Relaxed crystal structures

ScBi (Fm-3m), relaxed in PBEsol:
{"group": "Fm-3m", "cell": {"a": 5.939}, "sites": [["Sc", "4a", 0, 0, 0], ["Bi", "4b", 0.5, 0.5, 0.5]]}
